Relaxed crystal structures

In4AlN5 (P21), relaxed in r2SCAN:
{"group": "P2_1", "cell": {"a": 5.975, "b": 5.572, "c": 9.14, "beta": 109.2}, "sites": [["Al", "2a", 0.7291, 0, 0.7993], ["In", "2a", 0.9406, -0.0013, 0.1907], ["In", "2a", 0.1345, -0.0024, 0.6073], ["In", "2a", 0.3313, -0.002, 0.0014], ["In", "2a", 0.5306, -0.0015, 0.4015], ["N", "2a", 0.726, 0.3401, 0.7986], ["N", "2a", 0.9677, 0.3882, 0.1965], ["N", "2a", 0.1293, 0.3855, 0.6041], ["N", "2a", 0.3336, 0.3882, 0.0213], ["N", "2a", 0.511, 0.3877, 0.3811]]}

In4AlN5 (I-4), relaxed in r2SCAN:
{"group": "I-4", "cell": {"a": 7.682, "c": 4.875}, "sites": [["Al", "2a", 0, 0, 0], ["In", "8g", 0.2055, 0.3972, 0.0004], ["N", "8g", 0.0886, 0.1831, 0.2235], ["N", "2d", 0, 0.5, 0.75]]}

Co4AlN5 (I-4), relaxed in r2SCAN:
{"group": "I-4", "cell": {"a": 6.832, "c": 4.268}, "sites": [["Al", "2a", 0, 0, 0], ["Co", "8g", 0.1923, 0.4015, 0.0102], ["N", "8g", 0.1056, 0.1942, 0.2577], ["N", "2d", 0, 0.5, 0.75]]}

In4AlN5 (C2221), relaxed in r2SCAN:
{"group": "C222_1", "cell": {"a": 4.886, "b": 24.269, "c": 4.858}, "sites": [["Al", "4b", 0, 0.0452, 0.25], ["In", "4b", 0, 0.2488, 0.25], ["In", "4b", 0, 0.4547, 0.25], ["In", "4b", 0, 0.6446, 0.25], ["In", "4b", 0, 0.8572, 0.25], ["N", "4a", 0.2068, 0, 0], ["N", "8c", 0.2315, 0.0904, 0.4733], ["N", "8c", 0.2519, 0.1969, -0.006]]}

In4AlN5 (Cm), relaxed in r2SCAN:
{"group": "Cm", "cell": {"a": 5.969, "b": 10.355, "c": 13.979, "beta": 89.97}, "sites": [["Al", "2a", 0.3333, 0, 0.046], ["In", "4b", 0.3439, 0.3365, 0.048], ["Al", "2a", 0.0173, 0, 0.2419], ["In", "4b", 0.0008, 0.3388, 0.2398], ["Al", "2a", 0.3381, 0, 0.4357], ["In", "4b", 0.3447, 0.3358, 0.4321], ["In", "2a", 0.6653, 0, 0.6355], ["In", "4b", 0.676, 0.3343, 0.6358], ["In", "2a", 0.0077, 0, 0.842], ["In", "4b", 0.0042, 0.3347, 0.8472], ["N", "2a", 0.3074, 0, 0.1819], ["N", "4b", 0.3566, 0.3487, 0.2024], ["N", "2a", 0.0436, 0, 0.379], ["N", "4b", 0.9919, 0.3495, 0.3931], ["N", "2a", 0.3352, 0, 0.5727], ["N", "4b", 0.3405, 0.3347, 0.5857], ["N", "2a", 0.6704, 0, 0.7906], ["N", "4b", 0.6728, 0.3313, 0.7908], ["N", "2a", 0.0362, 0, -0.0039], ["N", "4b", 0.9916, 0.3481, 0.004]]}

Mn4AlN5 (R-3m), relaxed in r2SCAN:
{"group": "R-3m", "cell": {"a": 2.941, "c": 36.216}, "sites": [["Al", "3a", 0, 0, 0], ["Mn", "6c", 0, 0, 0.2], ["Mn", "6c", 0, 0, 0.3994], ["N", "3b", 0, 0, 0.5], ["N", "6c", 0, 0, 0.0993], ["N", "6c", 0, 0, 0.3023]]}
